Relaxed surfaces of Tl2Tc3ReO16 (P-1)

Miller indices refer to the conventional cell with roughly a = 7.4 Å, b = 8.6 Å, c = 12.1 Å, alpha = 73.6°, beta = 81.0°, gamma = 76.4°. A slab's termination, or an adsorbate's site, needn't be the most stable one. Unless it was free, the lattice is the bulk crystal's, which may come from another functional.

A (-112) slab (96 O, 6 Re, 18 Tc and 12 Tl atoms), relaxed in r2SCAN+rVV10 with the first 46 atoms held:
132
Lattice="12.6261 0 0 1.9769 14.4834 0 0 0 26.1033" pbc="T T F"
O 2.661 12.145 11.034
O 12.462 2.819 11.164
O 10.626 5.888 11.38
O 5.746 13.016 11.377
O 7.088 10.35 11.736
O 8.698 8.106 11.921
O 12.433 8.289 11.914
O 1.32 0.645 12.04
O 9.643 11.665 11.978
O 3.144 4.243 12.177
O 5.245 0.731 12.357
O 0.798 5.585 12.424
Tc 12.806 1.815 12.496
Tl 5.93 5.164 12.499
Re 7.535 9.05 12.767
O 1.981 9.835 12.923
O 12.152 12.302 12.854
O 10.173 14.262 12.917
Tc 10.173 5.399 12.979
O 3.337 6.886 12.952
Tc 5.702 12.524 13.037
O 11.352 0.919 13.05
Tl 9.348 1.737 13.052
O 7.344 2.555 13.053
Tc 2.345 5.434 13.066
Tl 4.023 8.979 13.052
Tc 10.5 12.559 13.124
O 10.5 3.695 13.187
O 8.521 5.656 13.249
O 6.066 8.123 13.181
O 4.71 11.072 13.151
Re 13.138 8.908 13.336
Tc 5.89 1.659 13.608
Tl 2.117 12.793 13.604
O 0.825 2.743 13.746
O 7.249 12.372 13.679
O 4.903 13.715 13.927
O 4.75 2.83 14.063
O 11.03 6.293 14.126
O 8.24 9.669 14.19
O 11.975 9.852 14.183
O 13.585 7.608 14.367
O 2.301 4.942 14.726
O 10.047 12.07 14.723
O 6.234 0.655 14.939
O 5.386 5.812 15.069
O 2.147 4.189 7.325
O 1.8 6.947 7.344
O 9.34 14.315 7.279
O 13.725 9.759 7.695
O 4.831 3.303 7.93
O 6.906 5.468 7.94
O 4.214 8.743 8.122
Re 1.995 5.573 8.332
O 10.284 1.414 8.364
O 1.721 12.315 8.438
O 7.895 2.638 8.511
Tl 0.572 2.248 8.607
O 10.498 12.199 8.618
Tc 9.314 13.416 8.697
O 10.351 4.124 8.762
O 11.711 8.121 8.842
O 4.752 11.351 8.925
O 7.761 12.486 8.884
O 4.92 0.728 9.032
O 9.072 6.972 9.011
O 6.717 9.356 9.021
O 3.829 14.077 9.125
Tc 9.441 2.637 9.155
Tc 13.171 9.169 9.159
Tc 5.06 9.643 9.244
Tl 5.833 13.312 9.211
Tc 4.546 2.45 9.339
O 13.127 5.287 9.31
O 3.37 5.719 9.334
Tl 11.128 6.119 9.266
Re 7.592 6.024 9.386
Tl 9.479 9.818 9.713
Tc 2.36 13.186 9.714
O 2.888 2.582 9.751
O 1.808 8.356 9.948
O 9.652 14.421 10.014
O 12.645 10.486 10.091
O 13.86 14.369 10.172
O 6.423 6.915 10.281
O 8.052 4.678 10.361
O 5.504 3.095 10.586
O 9.449 2.25 10.845
O 4.515 9.226 10.841
O 9.247 1.225 15.258
O 3.532 8.732 15.262
O 0.566 0.379 15.517
O 12.621 13.279 15.743
O 1.624 11.042 15.823
O 6.813 3.588 15.931
O 8.028 7.472 16.012
O 11.021 3.536 16.089
O 6.239 9.601 16.156
O 3.182 0.892 16.352
Tc 5.687 4.772 16.389
Tl 11.194 8.14 16.39
Re 13.081 11.934 16.718
Tc 1.524 1.024 16.764
Tl 9.545 11.838 16.838
O 4.676 12.238 16.769
O 7.546 12.671 16.793
Tc 9.255 0.837 16.948
Tl 2.214 4.645 16.893
Tc 2.987 8.315 16.859
Tc 7.502 8.789 16.944
O 4.218 3.88 16.978
O 1.15 2.746 17.072
O 1.33 8.601 17.082
O 11.601 10.986 17.092
O 12.912 5.472 17.22
O 3.295 6.606 17.178
O 8.962 9.836 17.261
O 10.322 13.834 17.341
Tc 11.359 4.542 17.406
Tl 5.498 1.227 17.496
O 10.174 5.759 17.485
O 10.801 0.836 17.592
O 8.413 2.061 17.74
O 6.326 5.643 17.665
Re 6.052 12.384 17.772
O 3.833 9.215 17.981
O 1.239 0.171 18.173
O 13.767 12.489 18.163
O 6.948 8.199 18.409
O 11.333 3.642 18.824
O 6.247 11.011 18.76
O 5.9 13.768 18.779

A (100) slab (64 O, 4 Re, 12 Tc and 8 Tl atoms), relaxed in r2SCAN+rVV10 with the first 42 atoms held:
88
Lattice="8.6183 0 0 3.4633 11.5527 0 0 0 29.0792" pbc="T T F"
O 5.411 5.926 11.75
O 3.664 0.049 11.848
O 6.516 8.603 11.836
Tl 7.227 3.517 11.856
O 3.846 10.959 12.228
O 1.54 2.464 12.288
O 4.384 2.758 12.334
O 9.969 9.634 12.261
O 6.402 0.866 12.442
O 2.519 5.114 12.43
O 8.093 6.389 12.392
O 3.685 8.134 12.522
Tc 6.544 7.061 12.556
Re 4.736 1.135 12.776
Tc 2.918 9.658 12.9
Tc 1.902 3.802 13.377
O 9.047 4.275 14.052
O 6.185 7.201 14.197
O 4.455 0.927 14.444
O 5.775 10.3 14.431
O 5.916 3.877 14.506
O 0.791 1.236 14.635
O 2.934 3.416 14.648
O 11.411 9.839 14.574
O 2.524 6.515 14.882
O 8.28 9.441 15.027
Tc 6.807 9.914 15.702
Tc 5.79 4.058 16.179
Re 0.51 1.028 16.303
Tc 2.165 6.655 16.523
O 7.462 1.297 16.637
O 5.024 5.581 16.558
O 6.189 8.602 16.649
O 9.234 7.327 16.687
O 4.324 10.958 16.746
O 7.358 4.082 16.818
O 7.168 11.252 16.791
O 4.863 2.757 16.851
O 1.581 2.114 17.231
O 2.193 5.113 17.243
Tl 10.101 10.199 17.223
O 3.298 7.79 17.329
O 4.149 9.571 7.179
O 4.076 3.173 7.34
O 7.635 0.597 7.435
O 9.442 5.681 7.746
O 6.592 8.706 7.93
Tc 5.092 9.206 8.511
Tc 4.024 3.318 9.002
Re 7.374 0.296 9.081
O 5.704 0.508 9.449
O 3.323 4.874 9.404
Tc 9.066 5.859 9.371
O 4.422 7.887 9.426
O 11.199 10.196 9.421
O 7.499 6.496 9.509
O 5.439 10.623 9.511
O 3.032 2.04 9.645
O 5.611 3.268 9.601
O 8.435 1.349 10.065
O 9.129 4.337 10.138
Tl 8.388 9.438 10.096
O 10.165 7.052 10.157
Tl 3.484 6.508 10.947
Tl 1.739 0.721 10.961
Tl 3.506 1.442 18.119
Tl 5.224 7.208 18.133
O 7.162 6.664 18.922
O 8.198 9.378 18.941
O 5.428 0.814 19.014
Tl 8.939 4.278 18.983
O 2.214 0.123 19.434
O 11.716 10.448 19.478
O 8.16 1.655 19.63
O 3.27 3.093 19.569
O 9.828 7.22 19.57
O 6.128 3.52 19.658
O 4.287 5.829 19.653
Tc 8.261 7.857 19.709
O 5.385 8.842 19.675
Re 6.49 1.867 19.998
Tc 4.685 10.398 20.077
Tc 3.617 4.51 20.568
O 2.116 5.009 21.149
O 7.885 8.034 21.333
O 6.228 1.567 21.644
O 4.633 10.543 21.74
O 4.56 4.145 21.9

A (1-10) slab (96 O, 6 Re, 18 Tc and 12 Tl atoms), relaxed in r2SCAN+rVV10 with the first 82 atoms held:
132
Lattice="12.0607 0 0 -3.6675 12.0817 0 0 0 32.0674" pbc="T T F"
Tc 2.136 9.827 11.49
O -2.381 8.807 11.618
O 3.549 8.736 11.688
O 0.667 9.021 11.791
O 7.753 1.206 12.185
O 1.745 2.052 12.16
O 5.006 2.796 12.326
O 10.56 2.533 12.439
O 5.182 5.934 12.558
O 1.954 6.188 12.632
O -0.865 6.415 12.623
O 2.335 11.078 12.618
O 8.111 11.081 12.557
O 7.934 6.637 12.711
Tl 5.335 10.756 13.046
O -1.312 11.697 13.237
O 7.857 3.69 13.276
Tc 0.52 5.799 13.522
Tc 1.882 1.198 13.609
Tc 7.784 2.051 13.646
Tc 6.422 6.652 13.558
O 0.447 4.16 13.892
O 5.949 8.234 13.931
Tl -0.699 9.175 14.121
O 0.37 1.213 14.456
O 9.169 1.435 14.544
O 6.35 1.661 14.535
O 2.301 8.853 14.55
O 3.122 1.916 14.609
O 8.586 8.851 14.61
O 9.805 5.316 14.729
O 3.298 5.053 14.841
O 6.559 5.798 15.007
O 0.551 6.644 14.983
O 3.97 10.91 15.376
O 7.018 11.125 15.55
O 1.088 11.195 15.479
Tc 2.5 10.105 15.677
Re 8.365 9.999 15.872
Tl 4.748 1.206 16.034
Tl 10.779 1.206 16.034
O -2.242 10.908 15.992
O 8.071 3.586 16.075
Re 9.525 4.495 16.195
Tc 3.329 4.389 16.39
O 10.872 3.369 16.518
O 4.741 3.298 16.588
O 1.859 3.583 16.691
O 5.278 7.85 17.085
O -0.729 8.696 17.06
O 2.531 9.44 17.226
O 8.085 9.177 17.339
O 6.375 0.496 17.458
O 3.147 0.751 17.532
O 0.327 0.977 17.523
O 3.528 5.641 17.518
O 9.304 5.643 17.457
O 9.127 1.199 17.612
Tl 6.528 5.318 17.946
O -0.12 6.259 18.137
O 5.382 10.334 18.176
Tc 1.713 0.361 18.422
Tc 7.615 1.214 18.458
Tc -0.593 7.842 18.509
Tc 5.309 8.695 18.546
O 7.141 2.796 18.831
O -2.028 10.804 18.792
Tl 0.494 3.738 19.021
O 3.494 3.415 19.45
O -2.105 7.857 19.356
O 6.694 8.079 19.445
O 3.875 8.305 19.435
O 9.779 3.413 19.51
O 0.647 8.56 19.509
O 7.33 11.96 19.629
O 0.823 11.697 19.742
O 7.751 0.36 19.907
O 1.744 1.206 19.883
O 5.162 5.473 20.276
O 8.21 5.687 20.45
O 2.281 5.757 20.379
Tc 3.693 4.667 20.577
O 0.545 7.46 7.272
O 6.621 8.338 7.646
O 6.329 5.658 7.791
O 0.805 4.951 8.328
Tc 0.61 6.595 8.701
Tc 6.59 7.041 8.702
Tl 1.804 2.453 9.324
O 8.142 6.932 9.521
O -0.868 6.857 9.574
O 1.975 7.174 9.635
O 4.701 2.157 9.67
O 11.047 2.23 9.701
O 5.268 7.245 9.829
O 2.106 10.471 9.941
O -2.557 11.287 10.151
O 6.457 4.194 10.433
O 7.25 9.642 10.373
O 3.592 4.549 10.517
O 9.548 4.514 10.665
Tc 4.988 3.428 10.758
Re 10.862 3.363 10.977
O 0.285 4.235 11.099
Tl 3.56 6.627 11.13
Tl 9.563 6.656 11.15
Re 8.652 10.21 11.168
Re 9.238 4.284 20.9
Tl 8.327 7.838 20.918
Tl 2.269 7.866 20.938
O 5.544 10.258 20.969
Re 7.028 11.13 21.09
Tc 0.841 11.066 21.309
O 8.342 9.98 21.403
O 2.237 9.945 21.55
O -0.628 10.299 21.634
O -1.421 4.852 21.694
O 8.386 3.207 21.916
O 3.723 4.022 22.126
O 0.561 7.248 22.239
O 10.51 0.182 22.366
O 4.796 0.254 22.397
O 3.855 7.32 22.432
O 6.697 7.636 22.493
O 9.747 7.561 22.547
Tl 4.025 12.04 22.743
Tc -0.761 7.453 23.365
Tc 5.219 7.899 23.366
O 5.025 9.543 23.739
O -0.5 8.835 24.276
O -0.792 6.156 24.422
O 5.284 7.034 24.795

A (012) slab (64 O, 4 Re, 12 Tc and 8 Tl atoms), relaxed in r2SCAN+rVV10 with the first 40 atoms held:
88
Lattice="7.4164 0 0 2.1241 17.8511 0 0 0 26.7603" pbc="T T F"
O 3.283 8.172 11.178
O 4.263 17.054 11.284
O 4.161 11.534 11.394
O 3.442 4.952 11.55
O 6.065 7.883 11.736
O 4.817 14.227 11.676
O 5.062 2.729 11.805
O 6.757 12.205 11.922
Tc 5.151 12.61 12.247
O 6.936 16.508 12.163
Re 4.538 8.147 12.447
Tc 4.711 4.214 12.526
O 6.145 5.089 12.595
O 2.027 15.306 12.653
Tc 5.42 17.056 12.657
O 1.228 3.122 12.807
O 1.25 6.704 12.81
O 3.437 0.818 13.162
O 1.91 12.356 13.222
O 1.514 9.623 13.395
O 4.582 9.601 13.365
O 4.185 6.867 13.539
O 0.534 0.554 13.598
O 4.846 12.52 13.951
O 4.867 16.102 13.954
Tc 0.675 2.168 14.104
O 4.068 3.918 14.107
O 7.367 14.134 14.165
Tc 8.801 15.01 14.234
Re 1.557 11.077 14.314
Tc 0.945 6.614 14.513
O 6.576 2.716 14.597
O 6.756 7.019 14.838
O 7.447 11.341 15.024
O 8.45 16.495 14.956
O 1.279 4.997 15.084
O 2.653 14.272 15.211
O 1.935 7.69 15.366
O 1.833 2.17 15.476
O 2.813 11.052 15.583
O 6.757 8.416 7.198
O 8.392 14.483 7.327
O 7.425 5.526 7.542
O 6.347 0.779 7.764
O 0.897 2.925 7.981
Re 7.409 4.221 8.638
O 7.658 12.172 8.633
Tc 6.643 8.164 8.848
Tc 8.066 13.81 8.828
O 5.803 3.731 8.962
O 5.461 6.989 9.157
Tc 6.278 0.325 9.374
O 8.302 7.807 9.509
O 6.762 14.611 9.542
O 9.023 16.508 9.506
O 6.191 9.647 9.552
O 4.659 0.422 9.897
O 2.14 13.726 9.886
O 0.839 4.703 10.164
O 7.277 1.355 10.301
Tl 2.5 2.13 10.355
Tl 1.354 10.57 10.631
Tl 3.08 15.402 10.717
Tl 1.959 6.435 10.752
Tl 3.016 3.822 16.044
Tl 4.137 12.788 16.008
Tl 4.742 8.654 16.129
Tl 3.596 17.094 16.406
O 4.111 0.018 16.459
O 5.256 14.521 16.597
O 6.729 0.95 16.863
O 3.955 5.498 16.874
O 6.75 4.613 17.218
O 7.321 9.577 17.208
O 4.489 2.716 17.254
O 5.21 11.417 17.252
Tc 5.11 1.048 17.386
O 8.051 12.234 17.603
O 7.709 15.493 17.798
Tc 5.446 5.414 17.932
Tc 6.869 11.059 17.912
O 5.854 7.052 18.127
Re 6.103 15.003 18.122
O 5.198 16.299 18.78
O 5.041 0.594 18.996
O 6.087 13.697 19.218
O 5.12 4.741 19.434
O 6.755 10.808 19.563

A (010) slab (64 O, 4 Re, 12 Tc and 8 Tl atoms), relaxed in r2SCAN+rVV10 with the first 42 atoms held:
88
Lattice="7.4164 0 0 -1.9397 11.9037 0 0 0 30.9546" pbc="T T F"
O 5.335 0.114 11.82
O -0.661 5.143 12.016
O -0.004 1.979 12.242
O -1.318 11.128 12.387
Tc 6.77 0.422 12.642
O -0.69 7.926 12.601
O 4.904 2.932 13.123
O 2.246 7.335 13.057
O 2.231 3.959 13.246
Tc -0.995 6.345 13.24
O 4.125 9.398 13.215
O 1.343 10.026 13.241
O 2.835 1.137 13.513
O 4.816 6.221 13.745
Tc 3.389 2.716 13.829
Re 2.599 8.865 13.755
O 6.418 0.396 14.293
O -0.005 6.026 14.576
Tl -0.311 11.461 15.348
O 0.627 2.434 15.45
O 3.529 2.941 15.505
O -0.426 8.63 15.494
O 2.642 8.648 15.461
Tl 2.528 5.817 15.607
O 2.221 11.252 16.379
O 5.154 4.979 16.662
Tc 0.767 2.658 17.126
Re -0.382 8.413 17.2
O 4.817 11.057 17.21
O 1.32 4.237 17.441
O 1.925 1.416 17.708
O 0.873 7.252 17.714
O 5.508 7.881 17.739
Tc 3.211 10.934 17.715
O 6.668 2.443 17.831
O -0.029 9.944 17.897
Tc 4.803 4.953 18.313
O 2.906 9.352 18.354
O 3.535 6.15 18.568
O 4.16 3.395 18.713
O 4.817 0.232 18.938
O 6.237 5.261 19.135
O 5.23 10.85 7.354
Tl 7.077 1.871 7.476
O 5.719 4.387 7.504
O 2.193 1.344 8.207
O 3.008 7.1 8.506
Re 5.083 10.634 9.049
O 4.768 1.383 9.118
Tc 6.029 4.788 9.127
O -0.827 6.373 9.242
O 3.501 10.124 9.42
Tc 3.157 1.163 9.594
O -0.113 3.592 9.616
O -1.16 9.46 9.678
O 7.321 0.274 9.771
O 4.605 4.606 10.016
Tc 2.695 7.136 10.154
O 0.978 11.49 10.251
O 1.546 8.418 10.485
O 1.997 5.606 10.604
O 2.72 2.371 10.766
O 4.158 7.407 10.942
Tl 1.054 3.785 11.439
Tl 0.089 9.717 11.447
Tl 3.102 1.589 19.516
Tl 2.127 7.562 19.508
O 5.475 9.871 20.012
O 1.436 3.004 20.189
O 0.219 11.673 20.35
O 0.67 8.86 20.469
O 1.238 5.788 20.704
Tc -0.479 10.143 20.8
O 6.968 0.768 20.939
O 4.251 5.1 21.183
O 4.269 1.783 21.339
O 3.376 7.818 21.277
Tc 0.999 4.212 21.361
O 6.131 7.154 21.535
O 3.044 10.906 21.712
Tc 5.543 0.586 21.827
O -0.612 3.992 21.836
Re 4.55 6.644 21.906
O -0.791 10.178 22.448
O 1.962 4.031 22.748
O 5.853 0.987 23.451
Tl 4.496 3.504 23.478
O 4.403 6.428 23.601

A (110) slab (64 O, 4 Re, 12 Tc and 8 Tl atoms), relaxed in r2SCAN+rVV10 with the first 46 atoms held:
88
Lattice="9.9569 0 0 1.5529 11.9603 0 0 0 28.9937" pbc="T T F"
Tl 5.946 1.724 11.499
Tl 6.723 7.704 11.499
O 4.181 0.287 11.699
Tc 4.704 10.856 11.787
O 4.715 3.506 11.908
O 2.547 5.216 11.969
O 5.097 6.3 12.134
O 5.616 9.488 12.377
Tc 4.084 4.985 12.629
O 9.36 4.948 12.736
O 3.399 11.163 12.812
O 9.764 2.236 13.265
O 2.597 2.379 13.256
O 10.514 8.476 13.274
O 7.523 7.607 13.508
O 3.233 7.897 13.53
O 6.673 1.535 13.586
Tl 10.518 11.501 13.647
O 8.03 10.447 13.778
O 6.624 4.366 13.856
Re 1.217 2.276 14.25
O 3.909 4.934 14.301
Tc 1.793 8.115 14.379
Tc 7.642 9.016 14.615
O 3.973 0.236 14.693
Re 6.665 2.895 14.743
O 1.258 0.804 15.137
O 1.405 6.684 15.215
Tl 8.874 5.63 15.347
O 1.209 3.636 15.407
O 6.202 9.234 15.463
O 1.912 9.524 15.486
O 5.285 2.792 15.738
O 8.075 2.935 15.729
O 8.878 8.655 15.719
O 6.035 5.967 16.182
O 8.479 0.223 16.258
Tc 3.798 0.185 16.365
O 3.818 7.643 16.616
O 4.338 10.831 16.86
O 6.887 11.915 17.024
O 3.166 1.664 17.086
Tc 4.73 6.275 17.207
O 3.7 4.884 17.295
Tl 1.936 3.447 17.495
Tl 2.712 9.427 17.495
O 6.244 0.557 6.947
O 4.743 6.779 7.209
O 3.537 0.502 7.567
O 7.317 5.959 7.75
Tl 4.526 9.577 7.884
Re 5.124 0.439 8.215
Tc 5.821 6.302 8.436
O 9.623 10.519 8.695
O 6.817 10.843 8.967
O 5.23 4.946 9.244
O 5.414 1.741 9.396
O 5.868 7.771 9.516
O 9.988 4.292 10.154
O 4.079 10.515 10.245
Tc 9.404 10.398 10.354
O 7.767 5.898 10.647
O 8.417 9.027 10.77
O 10.931 10.174 11.037
O 8.781 11.886 11.053
Tc 8.723 4.543 11.216
O 7.735 3.11 11.252
O 10.104 2.061 17.742
Tc 9.116 0.627 17.778
O 10.611 5.245 17.941
O 8.461 6.957 17.957
O 10.975 8.104 18.224
O 1.667 11.233 18.347
Tc 9.988 6.733 18.64
O 5.355 6.616 18.748
O 7.851 0.878 18.84
O 3.567 9.36 19.478
O 2.468 3.429 19.598
O 2.652 0.225 19.749
O 2.618 6.288 20.027
O 9.769 6.611 20.299
Tc 3.614 10.829 20.558
Re 2.758 4.731 20.778
Tl 4.909 7.554 21.11
O 2.118 11.171 21.244
O 4.345 4.668 21.426
O 4.691 10.352 21.785
O 1.637 4.614 22.047

A (-212) slab (128 O, 8 Re, 24 Tc and 16 Tl atoms), relaxed in r2SCAN+rVV10 with the first 88 atoms held:
176
Lattice="15.1405 0 0 4.6242 17.3721 0 0 0 26.8978" pbc="T T F"
O 10.065 4.709 11.113
O 17.523 13.824 11.088
O 16.516 7.319 11.211
O 16.068 9.996 11.158
Tc 5.509 14.303 11.185
Tc 3.604 4.888 11.405
O 4.755 6.202 11.404
O 11.241 8.08 11.412
Tl 7.595 11.326 11.366
O 14.048 0.59 11.494
O 4.466 3.432 11.46
O 14.925 4.881 11.489
O 7.234 14.447 11.517
O 13.733 16.351 11.486
Re 2.356 0.559 11.6
O 12.419 13.655 11.699
O 8.669 17.354 11.663
O 6.317 8.624 11.791
O 9.076 2.249 11.933
Tc 4.625 9.218 11.872
O 11.631 11.007 11.869
Tl 6.895 6.559 12.092
Tl 9.207 15.245 12.092
O 2.159 2.112 12.315
Tc 9.166 3.9 12.312
O 4.714 10.869 12.25
O 7.473 4.495 12.392
O 9.745 13.136 12.52
O 5.995 16.836 12.484
Re 11.434 12.559 12.584
O 14.005 8.237 12.694
O 9.324 9.687 12.724
O 14.883 12.529 12.689
O 4.682 14.14 12.697
O 11.18 16.044 12.666
Tl 6.195 1.793 12.817
O 2.549 5.039 12.772
O 9.035 6.916 12.779
Tc 10.186 8.231 12.778
O 12.863 3.123 13.025
O 12.415 5.8 12.972
Tc 12.905 16.188 12.999
O 3.725 8.41 13.07
O 16.031 16.667 13.095
O 9.933 4.074 13.802
O 7.098 12.332 13.828
O 8.477 0.246 13.873
Tc 13.059 4.553 13.899
O 13.549 14.942 13.926
Tl 15.144 1.576 14.081
Tc 15.778 12.511 14.12
O 16.929 13.825 14.119
O 8.274 15.702 14.126
O 14.784 4.697 14.232
O 6.142 6.601 14.201
O 11.081 8.212 14.209
O 16.64 11.055 14.174
O 11.959 12.504 14.204
Re 14.53 8.182 14.314
O 4.828 3.906 14.414
O 16.219 7.605 14.378
O 18.491 16.246 14.506
O 4.041 1.258 14.583
O 6.109 9.872 14.647
Tc 16.798 16.841 14.586
Tl 1.616 5.496 14.806
Tl 3.928 14.182 14.806
O 12.264 1.12 14.965
O 14.333 9.734 15.029
Tc 6.199 11.523 15.026
O 4.507 12.118 15.106
O 2.155 3.387 15.234
O 13.545 7.086 15.199
Re 3.843 2.81 15.298
O 7.292 2.78 15.404
O 12.231 4.391 15.412
O 3.589 6.295 15.38
O 11.039 15.86 15.408
O 6.357 17.309 15.438
Tl 3.229 9.416 15.532
O 14.723 12.662 15.486
O 6.068 14.539 15.493
Tc 7.219 15.853 15.493
Tc 5.314 6.439 15.713
O 9.896 10.746 15.74
O 9.448 13.422 15.686
O 8.441 6.918 15.81
O 15.899 16.032 15.784
O 9.514 10.478 7.192
O 10.352 14.749 7.281
O 7.913 7.842 7.463
O 6.924 1.335 7.639
O 8.531 5.244 7.711
O 17.908 14.335 8.398
Tc 8.656 6.738 8.475
O 10.415 7.005 8.604
O 14.006 0.696 8.732
Tl 10.867 3.734 8.747
Tc 11.231 14.648 8.698
O 12.487 15.876 8.659
O 16.822 8.717 8.845
Re 9.97 10.369 8.821
O 11.985 13.131 8.76
O 9.446 0.848 8.908
O 11.665 9.809 8.929
O 15.445 6.089 8.998
Tc 7.763 1.499 9.081
O 14.543 3.438 9.117
O 16.764 11.968 9.201
O 7.935 3.152 9.431
O 15.156 14.194 9.385
Tl 12.263 7.719 9.525
Tc 16.893 13.62 9.529
Tl 14.58 16.223 9.472
O 8.948 9.232 9.624
O 9.704 11.885 9.596
O 12.756 5.584 9.694
O 14.161 8.574 9.739
Re 14.461 4.976 9.843
O 1.841 0.606 9.985
O 2.711 4.9 9.989
O 7.823 6.603 9.994
O 10.158 14.912 10.043
O 16.672 16.537 10.013
Tc 13.067 0.629 10.114
Tl 13.904 11.532 10.108
O 12.048 2.008 10.19
Tc 15.918 8.567 10.244
O 4.89 15.539 10.238
O 6.891 0.744 10.329
O 5.337 12.868 10.313
O 3.882 9.042 10.379
O 6.941 11.699 16.519
O 14.449 2.625 16.569
O 5.486 7.873 16.585
O 9.291 1.361 16.707
O 5.933 5.202 16.66
Tc 10.046 12.175 16.653
Tc 8.273 2.74 16.784
Tl 12.06 9.209 16.79
O 4.359 2.764 16.913
O 9.292 4.204 16.885
O 15.806 5.83 16.855
O 18.141 14.138 16.904
O 8.112 15.842 16.908
Re 11.503 15.765 17.055
O 11.803 12.167 17.159
O 13.208 15.157 17.204
O 16.26 8.857 17.302
O 17.016 11.509 17.274
Tl 11.384 4.519 17.426
Tc 9.071 7.121 17.368
Tl 13.701 13.023 17.373
O 13.405 0.218 17.467
O 10.808 6.547 17.513
O 9.2 8.774 17.697
Tc 13.576 1.87 17.817
O 11.421 17.303 17.781
O 10.519 14.652 17.9
O 11.894 2.521 17.99
O 14.299 10.932 17.969
O 13.979 7.611 18.138
Re 15.994 10.372 18.077
O 9.142 12.025 18.052
O 7.334 2.673 18.165
O 13.477 4.865 18.239
Tc 14.733 6.093 18.2
Tl 15.097 17.008 18.151
O 15.549 13.736 18.294
Tc 17.308 14.004 18.423
O 8.056 6.406 18.5
O 17.433 15.497 19.187
O 14.416 2.034 19.259
O 18.051 12.899 19.435
O 15.612 5.992 19.617
O 16.45 10.263 19.706

A (112) slab (96 O, 6 Re, 18 Tc and 12 Tl atoms), relaxed in r2SCAN+rVV10 with the first 48 atoms held:
132
Lattice="9.9569 0 0 -0.3827 14.706 0 0 0 28.6119" pbc="T T F"
O 3.526 10.389 11.5
Tl 4.572 3.909 11.6
Tl 1.553 6.924 12.136
Tl 6.34 14.277 12.136
Tl 8.491 9.939 12.673
O 9.537 3.459 12.772
O 8.349 0.901 12.913
O 2.279 5.113 13.191
O 3.318 7.918 13.192
O 7.14 12.583 13.22
O 5.653 9.453 13.431
O 6.822 3.425 13.493
O 1.023 10.656 13.456
O 2.85 12.732 13.47
O 5.371 5.781 13.576
Tc 9.362 2.066 13.698
O 4.085 2.175 13.667
O 8.16 5.871 13.687
O 0.322 7.622 13.827
O 0.174 13.276 13.794
O 0.941 1.394 13.893
Tc 1.41 12.166 14.139
O 5.234 14.593 14.099
Re 6.781 5 14.179
Tc 4.348 8.796 14.275
Tc 4.704 1.161 14.874
Re 2.272 4.956 14.969
O 3.436 10.069 15.049
Tc 7.259 12.496 15.01
O 8.73 2.334 15.322
O 8.111 8.562 15.256
O 8.495 11.386 15.355
O 0.892 4.086 15.461
O 4.967 7.782 15.481
Tc 9.647 7.891 15.45
O 3.681 4.176 15.573
O 3.399 0.503 15.717
O 2.23 6.532 15.656
O 5.819 11.93 15.679
O 7.647 14.007 15.693
O 1.529 12.08 15.928
O 5.734 2.038 15.956
O 6.773 4.844 15.958
O 0.703 9.055 16.236
O 9.472 6.498 16.376
Tl 0.561 0.018 16.476
Tl 7.499 3.033 17.012
Tl 2.329 10.386 17.012
Tl -0.083 3.486 7.429
Tl 6.31 10.078 7.743
O 2.309 4.773 7.787
O 3.687 7.154 8.043
Tl 2.567 13.497 7.957
O 0.83 7.701 8.323
O 7.854 12.097 8.397
O 7.5 1.734 8.529
O 1.49 1.773 8.525
O 4.829 2.295 8.585
O 5.266 14.374 8.568
O 1.293 10.417 8.724
O 8.539 5.645 8.838
Tc 3.209 5.758 8.849
O 6.449 7.535 8.825
O 0.091 13.708 8.84
O 4.181 11.39 8.92
Tc 6.006 1.228 9.151
O 8.704 9.349 9.157
Re 0.436 9.046 9.297
O 4.621 4.901 9.362
Tc 8.739 12.92 9.595
O 9.53 3.439 9.984
O 3.279 0.512 10.201
Tc 1.964 1.601 10.169
O 2.236 6.043 10.27
O 7.689 14.101 10.349
Tc 8.697 4.898 10.351
Re 6.137 8.068 10.432
O 6.024 9.809 10.356
O 2.351 12.646 10.484
Tc 3.799 11.754 10.561
O 2.502 3.133 10.844
O 9.301 11.808 10.751
O 4.658 7.342 10.947
O 5.986 1.301 10.955
O 7.132 4.582 10.993
O 0.853 8.704 11.001
O 0.708 0.966 11.097
O 5.07 12.749 11.241
O 9.648 5.909 11.386
O 7.438 7.636 11.491
O 5.166 14.089 17.407
O 4.062 11.409 17.737
O 1.423 1.721 17.821
O 9.347 3.952 17.914
O 8.198 1.212 18.07
O 1.814 5.469 18.075
O 4.27 1.889 18.282
O 7.762 8.893 18.279
O -0.307 13.156 18.284
O 5.532 7.112 18.419
O 2.682 8.662 18.372
Tc 5.082 12.702 18.37
O 2.515 14.092 18.372
Tl 3.594 6.442 18.501
O 6.662 12.098 18.575
Re 2.832 1.075 18.742
O 6.486 3.889 18.711
O 1.21 10.791 18.924
Tc 0.387 4.857 18.988
Tc 6.542 8.354 19.305
O 9.495 6.139 19.65
Tc 0.272 12.16 19.577
O 3.967 4.611 19.748
Re 8.384 1.028 19.849
O 5.583 9.664 19.815
O 4.549 13.08 19.948
Tc 2.149 8.86 20.141
O 0.017 0.545 20.208
O 0.899 3.872 20.236
Tc 5.521 3.907 20.183
O 2.639 1.316 20.409
O 8.908 11.54 20.435
O 0.513 8.736 20.478
O 6.931 14.534 20.466
O 8.085 2.529 20.607
O 2.886 7.375 20.639
O 7.237 7.671 20.666
O 1.228 12.99 20.663
O 5.269 2.424 20.917
O 2.822 10.112 21.029
O 6.246 4.938 21.285
Tl 6.416 12.05 21.415
